Relaxed structures from a DFT study of the etch step (*F)2(*O)3AlF → the surface without it + AlF3(g) (AlF3 leaving; once the site has reacted with 3 HF) on bare α-Al2O3(0001)

They can include metastable forms and reference structures, such as a clean host or a free molecule. Learned potentials proposed many of the starting structures, and made any amorphous part.

A slab (Al56FHO84), relaxed in r2SCAN+rVV10 with the first 35 atoms held:
142
Lattice="12.5758 0 0 -6.2879 10.891 0 0 0 22.5" pbc="T T F"
Al 0.001 0 6
Al 8.085 1.556 6
Al 3.594 3.112 6
Al -0.897 4.668 6
Al 7.187 6.224 6
Al 2.696 7.78 6
Al -1.796 9.335 6
O 11.002 0.59 6.137
O 1.299 1.069 6.137
O 3.871 1.453 6.137
O 6.511 2.146 6.137
O 9.383 2.625 6.137
O -0.621 3.009 6.137
O 2.019 3.702 6.137
O 4.892 4.181 6.137
O 7.464 4.565 6.137
O -2.472 5.258 6.137
O 0.401 5.737 6.137
O 2.972 6.121 6.137
O 5.612 6.814 6.137
O -4.091 7.293 6.137
O -1.519 7.677 6.137
O 1.121 8.369 6.137
O 3.994 8.848 6.137
O 6.565 9.233 6.137
O -3.37 9.925 6.137
O -0.498 10.404 6.137
O 2.074 10.789 6.137
Al 5.391 1.038 7.002
Al 0.899 2.594 7.002
Al 8.984 4.149 7.002
Al 4.492 5.705 7.002
Al 0.001 7.261 7.002
Al -4.491 8.817 7.002
Al 3.594 10.373 7.002
Al 2.691 0.514 7.284
Al 10.783 2.074 7.289
Al 6.294 3.626 7.282
Al 1.787 5.186 7.279
Al -2.692 6.742 7.285
Al 5.396 8.305 7.285
Al 0.898 9.858 7.284
O 4.279 0.07 8.281
O 6.789 0.574 8.284
O 9.592 0.935 8.281
O -0.216 1.616 8.277
O 2.294 2.108 8.268
O 5.099 2.517 8.3
O 7.868 3.176 8.28
O 10.381 3.674 8.274
O 0.618 4.048 8.276
O 3.391 4.724 8.279
O 5.893 5.23 8.293
O 8.701 5.6 8.277
O -1.106 6.288 8.275
O 1.425 6.786 8.295
O 4.195 7.154 8.286
O 6.958 7.82 8.299
O -3.092 8.337 8.283
O -0.283 8.715 8.283
O 2.476 9.408 8.277
O 4.994 9.893 8.278
O -4.781 10.254 8.273
Al 8.091 1.565 9.184
Al 3.554 3.086 9.156
Al -0.901 4.662 9.175
Al 7.219 6.203 9.196
Al 2.695 7.822 9.185
Al -1.801 9.341 9.179
Al -6.284 10.888 9.183
Al 4.488 5.704 9.48
Al 5.403 1.044 9.596
Al 0.883 2.581 9.626
Al 9 4.142 9.599
Al -0.002 7.268 9.581
Al -4.496 8.817 9.599
Al 3.601 10.389 9.596
O 1.123 0.946 10.442
O -0.629 3.232 10.445
O 2.232 3.606 10.44
O 0.219 5.647 10.449
O 8.366 0.108 10.478
O 11.181 0.48 10.474
O 3.889 1.687 10.459
O 6.685 2.053 10.491
O 9.205 2.526 10.484
O 7.488 4.774 10.477
O -2.289 5.148 10.476
O 5.706 6.656 10.549
O 8.288 7.184 10.484
O -1.506 7.885 10.473
O 1.315 8.237 10.486
O 3.801 8.756 10.466
O 6.569 9.431 10.481
O -3.193 9.816 10.478
O -0.674 10.31 10.476
O 4.69 4.212 10.62
O 3.051 6.259 10.55
Al 1.724 5.158 11.406
Al 2.667 0.535 11.499
Al 10.822 2.075 11.498
Al 6.329 3.629 11.545
Al -2.666 6.729 11.478
Al 5.395 8.345 11.52
Al 0.906 9.86 11.483
Al 0.015 0.045 11.773
Al 8.104 1.555 11.763
Al 3.568 3.039 11.752
Al -0.863 4.627 11.775
Al 7.239 6.217 11.813
Al 2.708 7.793 11.799
Al -1.793 9.34 11.754
Al 4.588 5.75 12.041
O 6.968 0.452 12.629
O 9.616 1.141 12.632
O -0.359 1.566 12.587
O 2.42 2.021 12.586
O 5.101 2.684 12.628
O -2.001 3.555 12.639
O 0.682 4.197 12.561
O 3.247 4.67 12.645
O 6.086 5.118 12.612
O 8.751 5.796 12.648
O -1.266 6.176 12.612
O 1.583 6.643 12.612
O 4.235 7.349 12.586
O 6.813 7.76 12.62
O -2.903 8.222 12.62
O -0.265 8.91 12.616
O 2.306 9.318 12.641
O 5.178 9.81 12.638
O -4.762 10.473 12.629
O -2.191 10.867 12.617
O 7.713 3.071 12.655
Al 5.395 1.033 12.823
Al 9.01 4.138 12.835
Al 0.016 7.253 12.795
Al -4.471 8.825 12.811
Al 3.606 10.385 12.835
Al 0.889 2.581 13.258
H 2.898 4.728 13.543
F 0.977 2.696 14.918

A slab (Al56FHO84), relaxed in r2SCAN+rVV10 with the first 35 atoms held:
142
Lattice="12.5758 0 0 -6.2879 10.891 0 0 0 22.5" pbc="T T F"
Al 0.001 0 6
Al 8.085 1.556 6
Al 3.594 3.112 6
Al -0.897 4.668 6
Al 7.187 6.224 6
Al 2.696 7.78 6
Al -1.796 9.335 6
O 11.002 0.59 6.137
O 1.299 1.069 6.137
O 3.871 1.453 6.137
O 6.511 2.146 6.137
O 9.383 2.625 6.137
O -0.621 3.009 6.137
O 2.019 3.702 6.137
O 4.892 4.181 6.137
O 7.464 4.565 6.137
O -2.472 5.258 6.137
O 0.401 5.737 6.137
O 2.972 6.121 6.137
O 5.612 6.814 6.137
O -4.091 7.293 6.137
O -1.519 7.677 6.137
O 1.121 8.369 6.137
O 3.994 8.848 6.137
O 6.565 9.233 6.137
O -3.37 9.925 6.137
O -0.498 10.404 6.137
O 2.074 10.789 6.137
Al 5.391 1.038 7.002
Al 0.899 2.594 7.002
Al 8.984 4.149 7.002
Al 4.492 5.705 7.002
Al 0.001 7.261 7.002
Al -4.491 8.817 7.002
Al 3.594 10.373 7.002
Al 2.694 0.521 7.285
Al 10.781 2.072 7.285
Al 6.289 3.63 7.283
Al 1.798 5.183 7.28
Al -2.697 6.743 7.284
Al 5.393 8.299 7.283
Al 0.899 9.858 7.284
O 4.275 0.065 8.278
O 6.79 0.562 8.28
O 9.589 0.931 8.281
O -0.22 1.622 8.283
O 2.298 2.12 8.278
O 5.102 2.493 8.279
O 7.87 3.174 8.282
O 10.382 3.668 8.28
O 0.608 4.051 8.281
O 3.381 4.735 8.275
O 5.897 5.23 8.28
O 8.698 5.6 8.281
O -1.109 6.283 8.285
O 1.402 6.787 8.287
O 4.209 7.159 8.276
O 6.976 7.838 8.279
O -3.079 8.336 8.29
O -0.289 8.71 8.287
O 2.473 9.394 8.287
O 4.992 9.894 8.281
O -4.777 10.26 8.274
Al 8.082 1.556 9.179
Al 3.592 3.115 9.173
Al -0.904 4.654 9.161
Al 7.194 6.224 9.178
Al 2.709 7.783 9.174
Al -1.796 9.349 9.182
Al -6.285 10.888 9.174
Al 5.383 1.047 9.588
Al 0.897 2.579 9.615
Al 8.977 4.142 9.589
Al 4.511 5.704 9.575
Al -0.001 7.26 9.553
Al -4.491 8.816 9.589
Al 3.592 10.379 9.59
O 1.111 0.944 10.441
O 8.365 0.105 10.481
O 11.171 0.48 10.474
O 3.869 1.67 10.468
O 6.681 2.039 10.476
O 9.202 2.53 10.484
O -0.603 3.243 10.493
O 2.191 3.61 10.452
O 4.699 4.095 10.479
O 7.469 4.772 10.478
O -2.3 5.145 10.468
O 0.225 5.641 10.496
O 2.994 6.339 10.452
O 5.788 6.703 10.477
O 8.304 7.194 10.479
O -1.477 7.86 10.516
O 1.265 8.238 10.514
O 3.795 8.751 10.478
O 6.571 9.431 10.475
O -3.192 9.808 10.479
O -0.69 10.316 10.47
Al 1.846 5.194 11.368
Al 2.667 0.543 11.477
Al 10.804 2.067 11.501
Al 6.272 3.629 11.475
Al -2.706 6.735 11.488
Al 5.391 8.302 11.476
Al 0.888 9.88 11.488
Al -0.935 4.645 11.727
Al 0.001 0.018 11.751
Al 8.088 1.566 11.759
Al 3.549 3.097 11.764
Al 7.182 6.22 11.759
Al 2.694 7.78 11.772
Al -1.814 9.363 11.769
Al -0.018 7.293 12.493
O 6.954 0.469 12.625
O 9.602 1.139 12.63
O -0.375 1.542 12.592
O 2.412 2.012 12.578
O 5.088 2.706 12.622
O 7.674 3.083 12.628
O -2.025 3.56 12.634
O 3.163 4.646 12.604
O 6.059 5.114 12.625
O 8.703 5.8 12.627
O -1.279 6.165 12.613
O 1.547 6.624 12.59
O 4.208 7.351 12.622
O 6.785 7.745 12.625
O -2.922 8.227 12.622
O -0.286 8.954 12.619
O 2.293 9.305 12.628
O 5.164 9.784 12.613
O -4.776 10.473 12.626
O -2.21 10.883 12.623
O 0.623 4.185 12.703
Al 5.378 1.053 12.802
Al 8.974 4.142 12.802
Al 4.483 5.692 12.775
Al -4.497 8.818 12.788
Al 3.593 10.374 12.794
Al 0.91 2.434 13.312
H 0.776 4.761 13.468
F 0.904 2.684 14.953

A slab (Al56F2H2O84), relaxed in r2SCAN+rVV10 with the first 35 atoms held:
144
Lattice="12.5758 0 0 -6.2879 10.891 0 0 0 22.5" pbc="T T F"
Al 0.001 0 6
Al 8.085 1.556 6
Al 3.594 3.112 6
Al -0.897 4.668 6
Al 7.187 6.224 6
Al 2.696 7.78 6
Al -1.796 9.335 6
O 11.002 0.59 6.137
O 1.299 1.069 6.137
O 3.871 1.453 6.137
O 6.511 2.146 6.137
O 9.383 2.625 6.137
O -0.621 3.009 6.137
O 2.019 3.702 6.137
O 4.892 4.181 6.137
O 7.464 4.565 6.137
O -2.472 5.258 6.137
O 0.401 5.737 6.137
O 2.972 6.121 6.137
O 5.612 6.814 6.137
O -4.091 7.293 6.137
O -1.519 7.677 6.137
O 1.121 8.369 6.137
O 3.994 8.848 6.137
O 6.565 9.233 6.137
O -3.37 9.925 6.137
O -0.498 10.404 6.137
O 2.074 10.789 6.137
Al 5.391 1.038 7.002
Al 0.899 2.594 7.002
Al 8.984 4.149 7.002
Al 4.492 5.705 7.002
Al 0.001 7.261 7.002
Al -4.491 8.817 7.002
Al 3.594 10.373 7.002
Al 2.693 0.52 7.287
Al 10.782 2.07 7.284
Al 6.289 3.63 7.282
Al 1.798 5.183 7.281
Al -2.697 6.744 7.283
Al 5.393 8.3 7.283
Al 0.899 9.857 7.283
O 4.276 0.065 8.277
O 6.789 0.563 8.279
O 9.588 0.931 8.277
O -0.219 1.621 8.287
O 2.297 2.119 8.282
O 5.103 2.494 8.278
O 7.867 3.176 8.279
O 10.38 3.667 8.275
O 0.611 4.053 8.28
O 3.381 4.735 8.277
O 5.896 5.232 8.28
O 8.697 5.601 8.28
O -1.105 6.283 8.287
O 1.403 6.786 8.291
O 4.209 7.16 8.276
O 6.975 7.839 8.28
O -3.081 8.335 8.286
O -0.288 8.71 8.285
O 2.472 9.394 8.285
O 4.991 9.894 8.282
O -4.778 10.263 8.277
Al 8.081 1.557 9.173
Al 3.593 3.113 9.168
Al -0.907 4.648 9.151
Al 7.192 6.226 9.179
Al 2.709 7.785 9.173
Al -1.797 9.345 9.178
Al 6.29 10.885 9.189
Al 5.383 1.046 9.585
Al 0.896 2.579 9.63
Al 8.972 4.15 9.59
Al 4.516 5.709 9.573
Al 0 7.261 9.56
Al -4.497 8.817 9.59
Al 3.591 10.377 9.587
O 8.361 0.105 10.474
O 11.169 0.482 10.468
O 1.103 0.95 10.46
O 3.869 1.671 10.463
O 6.679 2.044 10.477
O 9.194 2.528 10.464
O -0.607 3.248 10.483
O 2.192 3.608 10.46
O 4.699 4.099 10.48
O 7.463 4.778 10.473
O -2.295 5.152 10.457
O 0.237 5.631 10.507
O 2.998 6.342 10.452
O 5.787 6.708 10.479
O 8.302 7.193 10.479
O -1.484 7.866 10.503
O 1.271 8.237 10.512
O 3.796 8.755 10.479
O 6.575 9.437 10.48
O -3.191 9.807 10.472
O -0.689 10.315 10.469
Al 1.861 5.195 11.349
Al 10.775 2.061 11.436
Al 2.672 0.519 11.458
Al 6.282 3.639 11.477
Al -2.712 6.736 11.481
Al 5.398 8.317 11.478
Al 0.89 9.879 11.484
Al -0.925 4.669 11.71
Al 0.013 0.067 11.798
Al 8.075 1.57 11.754
Al 3.564 3.116 11.754
Al 7.182 6.221 11.763
Al 2.694 7.784 11.77
Al -1.81 9.352 11.765
O 2.466 1.987 12.532
O 6.949 0.469 12.618
O 9.582 1.145 12.614
O -0.46 1.56 12.618
O 5.098 2.713 12.621
O 7.689 3.095 12.626
O -2.017 3.556 12.592
O 3.15 4.651 12.602
O 6.054 5.119 12.627
O 8.706 5.787 12.627
O -1.296 6.179 12.603
O 1.545 6.611 12.593
Al -0.019 7.289 12.553
O 4.206 7.358 12.623
O 6.786 7.746 12.629
O -2.928 8.226 12.616
O -0.282 8.95 12.619
O 2.293 9.306 12.628
O 5.167 9.799 12.617
O -4.765 10.479 12.632
O -2.203 10.867 12.622
Al 5.373 1.053 12.782
Al 4.477 5.697 12.775
Al -4.5 8.823 12.798
Al 3.591 10.384 12.788
Al 8.991 4.139 12.879
O 0.508 4.177 12.858
H 2.214 1.926 13.469
H 0.851 4.846 13.47
Al -0.134 2.717 13.855
F 1.237 2.254 14.743
F -1.196 3.192 15.059

A slab (Al56F2H2O84), relaxed in r2SCAN+rVV10 with the first 35 atoms held:
144
Lattice="12.5758 0 0 -6.2879 10.891 0 0 0 22.5" pbc="T T F"
Al 0.001 0 6
Al 8.085 1.556 6
Al 3.594 3.112 6
Al -0.897 4.668 6
Al 7.187 6.224 6
Al 2.696 7.78 6
Al -1.796 9.335 6
O 11.002 0.59 6.137
O 1.299 1.069 6.137
O 3.871 1.453 6.137
O 6.511 2.146 6.137
O 9.383 2.625 6.137
O -0.621 3.009 6.137
O 2.019 3.702 6.137
O 4.892 4.181 6.137
O 7.464 4.565 6.137
O -2.472 5.258 6.137
O 0.401 5.737 6.137
O 2.972 6.121 6.137
O 5.612 6.814 6.137
O -4.091 7.293 6.137
O -1.519 7.677 6.137
O 1.121 8.369 6.137
O 3.994 8.848 6.137
O 6.565 9.233 6.137
O -3.37 9.925 6.137
O -0.498 10.404 6.137
O 2.074 10.789 6.137
Al 5.391 1.038 7.002
Al 0.899 2.594 7.002
Al 8.984 4.149 7.002
Al 4.492 5.705 7.002
Al 0.001 7.261 7.002
Al -4.491 8.817 7.002
Al 3.594 10.373 7.002
Al 2.699 0.527 7.282
Al 10.779 2.078 7.285
Al 6.287 3.629 7.285
Al 1.797 5.184 7.286
Al -2.692 6.736 7.284
Al 5.385 8.297 7.282
Al 0.902 9.855 7.284
O 4.265 0.045 8.294
O 6.789 0.558 8.283
O 9.596 0.93 8.282
O -0.22 1.627 8.275
O 2.298 2.112 8.277
O 5.099 2.484 8.277
O 7.87 3.178 8.284
O 10.377 3.679 8.277
O 0.609 4.047 8.276
O 3.381 4.733 8.274
O 5.891 5.224 8.275
O 8.688 5.62 8.299
O -1.114 6.287 8.277
O 1.404 6.786 8.282
O 4.208 7.159 8.276
O 6.976 7.838 8.288
O -3.086 8.347 8.288
O -0.279 8.711 8.277
O 2.487 9.397 8.283
O 5.014 9.889 8.296
O -4.787 10.26 8.276
Al 0.002 0.034 9.163
Al 8.088 1.558 9.181
Al 3.59 3.115 9.179
Al -0.899 4.664 9.168
Al 7.16 6.208 9.193
Al 2.704 7.779 9.177
Al -1.766 9.319 9.186
Al -4.493 8.819 9.492
Al 5.387 1.04 9.588
Al 0.896 2.598 9.631
Al 8.983 4.149 9.601
Al 4.487 5.695 9.59
Al 0.01 7.252 9.585
Al 3.593 10.368 9.597
O 1.107 0.936 10.441
O 2.205 3.606 10.445
O 8.366 0.102 10.477
O 11.19 0.468 10.465
O 3.87 1.661 10.458
O 6.681 2.035 10.473
O 9.203 2.528 10.486
O -0.623 3.234 10.469
O 4.699 4.082 10.477
O 7.467 4.789 10.482
O -2.297 5.155 10.477
O 0.221 5.632 10.469
O 2.977 6.333 10.466
O 5.78 6.687 10.47
O 8.303 7.28 10.545
O -1.494 7.882 10.473
O 1.293 8.258 10.485
O 3.815 8.744 10.482
O -3.284 9.783 10.55
O -0.71 10.302 10.477
O 6.661 9.395 10.573
Al 2.693 0.589 11.446
Al 1.812 5.175 11.417
Al 10.819 2.085 11.525
Al 6.258 3.616 11.479
Al -2.662 6.72 11.516
Al 5.369 8.268 11.525
Al 0.897 9.861 11.48
Al 12.531 0.046 11.744
Al -0.899 4.631 11.739
Al 8.088 1.559 11.757
Al 3.525 3.105 11.786
Al 7.16 6.188 11.804
Al 2.682 7.774 11.763
Al -1.796 9.334 11.796
Al -4.492 8.732 12.104
O 6.947 0.456 12.615
O 9.604 1.134 12.628
O -0.361 1.549 12.609
O 2.4 1.998 12.578
O 5.078 2.69 12.618
O 7.671 3.077 12.625
O -2.021 3.563 12.637
O 0.651 4.177 12.582
O 3.167 4.646 12.621
O 6.037 5.09 12.644
O 8.708 5.779 12.617
O -1.263 6.157 12.634
O 1.555 6.646 12.615
O 4.189 7.344 12.642
O 6.776 7.733 12.6
O -2.922 8.21 12.588
O -0.271 8.929 12.637
O 2.294 9.303 12.629
O 5.156 9.79 12.611
O -4.772 10.414 12.619
O -2.215 10.874 12.61
Al 5.372 1.042 12.818
Al 8.978 4.129 12.824
Al 4.472 5.69 12.833
Al -0.005 7.272 12.772
Al 3.589 10.372 12.834
H 0.762 4.512 13.489
Al 0.958 2.222 13.578
H -4.779 10.797 13.591
F 1.232 0.799 14.602
F 0.847 3.332 14.857

A slab (Al56F3H3O84), relaxed in r2SCAN+rVV10 with the first 35 atoms held:
146
Lattice="12.5758 0 0 -6.2879 10.891 0 0 0 22.5" pbc="T T F"
Al 0.001 0 6
Al 8.085 1.556 6
Al 3.594 3.112 6
Al -0.897 4.668 6
Al 7.187 6.224 6
Al 2.696 7.78 6
Al -1.796 9.335 6
O 11.002 0.59 6.137
O 1.299 1.069 6.137
O 3.871 1.453 6.137
O 6.511 2.146 6.137
O 9.383 2.625 6.137
O -0.621 3.009 6.137
O 2.019 3.702 6.137
O 4.892 4.181 6.137
O 7.464 4.565 6.137
O -2.472 5.258 6.137
O 0.401 5.737 6.137
O 2.972 6.121 6.137
O 5.612 6.814 6.137
O -4.091 7.293 6.137
O -1.519 7.677 6.137
O 1.121 8.369 6.137
O 3.994 8.848 6.137
O 6.565 9.233 6.137
O -3.37 9.925 6.137
O -0.498 10.404 6.137
O 2.074 10.789 6.137
Al 5.391 1.038 7.002
Al 0.899 2.594 7.002
Al 8.984 4.149 7.002
Al 4.492 5.705 7.002
Al 0.001 7.261 7.002
Al -4.491 8.817 7.002
Al 3.594 10.373 7.002
Al 2.699 0.525 7.279
Al 10.777 2.079 7.281
Al 6.289 3.632 7.282
Al 1.796 5.188 7.288
Al -2.693 6.734 7.287
Al 5.381 8.296 7.283
Al 0.905 9.851 7.284
O 4.262 0.039 8.304
O 6.782 0.553 8.276
O 9.596 0.925 8.265
O -0.208 1.624 8.273
O 2.299 2.107 8.285
O 5.093 2.479 8.272
O 7.86 3.182 8.271
O 10.379 3.689 8.268
O 0.617 4.05 8.277
O 3.377 4.732 8.274
O 5.883 5.225 8.272
O 8.685 5.628 8.303
O -1.115 6.297 8.278
O 1.403 6.789 8.288
O 4.205 7.154 8.275
O 6.977 7.839 8.294
O -3.086 8.351 8.294
O -0.275 8.715 8.284
O 2.487 9.393 8.282
O 5.021 9.879 8.291
O -4.783 10.265 8.287
Al 0 0.029 9.164
Al 8.086 1.555 9.152
Al 3.593 3.123 9.163
Al -0.899 4.681 9.167
Al 7.142 6.205 9.203
Al 2.705 7.771 9.193
Al -1.754 9.309 9.196
Al -4.493 8.81 9.482
Al 5.389 1.032 9.576
Al 0.909 2.611 9.62
Al 8.975 4.174 9.612
Al 4.48 5.709 9.599
Al 0.017 7.259 9.609
Al 3.579 10.343 9.608
O 11.197 0.466 10.404
O 9.196 2.518 10.406
O -0.629 3.228 10.421
O 8.364 0.118 10.464
O 1.094 0.959 10.496
O 3.868 1.655 10.462
O 6.666 2.031 10.455
O 2.217 3.589 10.464
O 4.706 4.078 10.466
O 7.455 4.81 10.463
O -2.287 5.147 10.486
O 0.219 5.64 10.477
O 2.977 6.326 10.486
O 5.776 6.693 10.479
O -1.5 7.892 10.485
O 1.304 8.277 10.499
O 3.818 8.726 10.467
O -0.719 10.314 10.509
O 8.311 7.283 10.572
O 6.691 9.401 10.601
O -3.306 9.782 10.574
Al 10.782 2.075 11.278
Al 2.7 0.572 11.402
Al 6.284 3.63 11.466
Al 1.794 5.183 11.484
Al 5.364 8.282 11.544
Al 0.941 9.862 11.516
Al -2.671 6.682 11.568
Al 8.082 1.576 11.719
Al 3.571 3.148 11.739
Al 12.476 0.095 11.788
Al -0.897 4.623 11.753
Al 7.185 6.164 11.841
Al 2.7 7.819 11.79
Al -1.784 9.308 11.818
Al -4.503 8.716 12.029
O 7.677 3.101 12.531
O 6.974 0.461 12.615
O 9.612 1.187 12.579
O -0.551 1.556 12.633
O 2.402 2.013 12.569
O 5.075 2.682 12.61
O 10.534 3.504 12.598
O 0.627 4.241 12.586
O 3.186 4.637 12.634
O 1.578 6.681 12.629
O 6.786 7.73 12.611
O -2.945 8.212 12.603
O 5.117 9.802 12.573
O -2.235 10.879 12.629
Al 5.393 1.031 12.72
O 6.03 5.084 12.652
O 8.72 5.696 12.658
O -1.267 6.152 12.652
O 4.197 7.359 12.666
O -0.258 8.912 12.662
O 2.353 9.364 12.653
O -4.796 10.426 12.653
H 0.798 3.304 12.761
Al 4.472 5.706 12.835
Al 0.007 7.247 12.842
Al 8.947 4.061 13.177
Al 3.621 10.421 13.17
H 2.527 1.901 13.513
H -4.676 10.611 13.589
Al 10.836 2.088 13.91
F 9.327 3.146 14.64
F 10.349 0.342 14.682
F -0.74 2.573 15.152

A slab (Al56F3H3O84), relaxed in r2SCAN+rVV10 with the first 35 atoms held:
146
Lattice="12.5758 0 0 -6.2879 10.891 0 0 0 22.5" pbc="T T F"
Al 0 0 6
Al 8.09 1.56 6
Al 3.59 3.11 6
Al -0.9 4.67 6
Al 7.19 6.22 6
Al 2.7 7.78 6
Al -1.8 9.34 6
O 11 0.59 6.14
O 1.3 1.07 6.14
O 3.87 1.45 6.14
O 6.51 2.15 6.14
O 9.38 2.62 6.14
O -0.62 3.01 6.14
O 2.02 3.7 6.14
O 4.89 4.18 6.14
O 7.46 4.57 6.14
O -2.47 5.26 6.14
O 0.4 5.74 6.14
O 2.97 6.12 6.14
O 5.61 6.81 6.14
O -4.09 7.29 6.14
O -1.52 7.68 6.14
O 1.12 8.37 6.14
O 3.99 8.85 6.14
O 6.57 9.23 6.14
O -3.37 9.93 6.14
O -0.5 10.4 6.14
O 2.07 10.79 6.14
Al 5.39 1.04 7
Al 0.9 2.59 7
Al 8.98 4.15 7
Al 4.49 5.71 7
Al 0 7.26 7
Al -4.49 8.82 7
Al 3.59 10.37 7
Al 2.701 0.526 7.287
Al 10.776 2.079 7.283
Al 6.284 3.632 7.288
Al 1.797 5.187 7.293
Al -2.693 6.737 7.291
Al 5.383 8.295 7.288
Al 0.901 9.852 7.287
O 4.262 0.041 8.302
O 6.781 0.554 8.276
O 9.594 0.923 8.267
O -0.212 1.627 8.27
O 2.298 2.11 8.287
O 5.093 2.482 8.274
O 7.861 3.184 8.27
O 10.378 3.687 8.267
O 0.615 4.051 8.276
O 3.376 4.733 8.278
O 5.882 5.226 8.276
O 8.686 5.627 8.304
O -1.114 6.295 8.281
O 1.403 6.788 8.294
O 4.204 7.156 8.276
O 6.977 7.839 8.299
O -3.085 8.349 8.295
O -0.275 8.711 8.287
O 2.485 9.392 8.287
O 5.021 9.877 8.291
O -4.785 10.263 8.288
Al -0.002 0.032 9.158
Al 8.083 1.557 9.153
Al 3.595 3.124 9.177
Al -0.902 4.678 9.161
Al 7.143 6.205 9.207
Al 2.707 7.771 9.198
Al -1.756 9.313 9.196
Al -4.491 8.807 9.49
Al 5.389 1.033 9.583
Al 0.911 2.611 9.615
Al 8.971 4.173 9.612
Al 4.482 5.704 9.599
Al 0.017 7.259 9.603
Al 3.574 10.342 9.609
O 11.194 0.459 10.402
O 6.671 2.036 10.45
O 9.199 2.518 10.405
O -0.622 3.233 10.424
O 8.36 0.119 10.469
O 1.085 0.953 10.478
O 3.867 1.659 10.455
O 2.208 3.601 10.463
O 4.695 4.082 10.479
O 7.453 4.808 10.465
O -2.285 5.146 10.485
O 0.223 5.635 10.483
O 2.978 6.33 10.487
O 5.774 6.692 10.483
O -1.493 7.882 10.493
O 1.299 8.274 10.513
O 3.815 8.726 10.472
O -0.714 10.307 10.496
O 8.311 7.277 10.575
O 6.694 9.395 10.615
O -3.294 9.781 10.558
Al 10.787 2.068 11.27
Al 2.696 0.573 11.39
Al 6.27 3.622 11.468
Al 1.808 5.197 11.461
Al 5.363 8.272 11.549
Al 0.933 9.875 11.518
Al -2.674 6.68 11.568
Al 8.076 1.579 11.721
Al -0.899 4.62 11.742
Al 12.477 0.07 11.781
Al 3.536 3.124 11.774
Al 7.185 6.156 11.844
Al 2.7 7.832 11.801
Al -1.788 9.318 11.809
Al -4.506 8.715 12.059
O 7.673 3.101 12.536
O 6.958 0.474 12.619
O 9.615 1.193 12.576
O -0.536 1.539 12.619
O 2.403 1.962 12.588
O 5.064 2.68 12.61
O 10.54 3.503 12.591
O 0.643 4.195 12.555
O 3.166 4.639 12.644
O 1.575 6.683 12.638
O 6.784 7.718 12.619
O -2.939 8.211 12.601
O 5.113 9.792 12.578
O -4.791 10.427 12.647
O -2.236 10.878 12.61
H 1.49 2.29 12.664
O 6.028 5.079 12.654
O 8.723 5.691 12.66
O -1.264 6.143 12.658
O 4.193 7.351 12.668
O -0.262 8.929 12.66
O 2.353 9.379 12.663
Al 5.374 1.036 12.79
Al 4.468 5.696 12.825
Al -0.002 7.263 12.783
Al 8.948 4.055 13.175
Al 3.628 10.435 13.174
H 0.748 4.222 13.509
H -4.57 10.735 13.534
Al 10.866 2.106 13.892
F 9.344 3.141 14.637
F 10.399 0.389 14.676
F -0.679 2.723 15.058
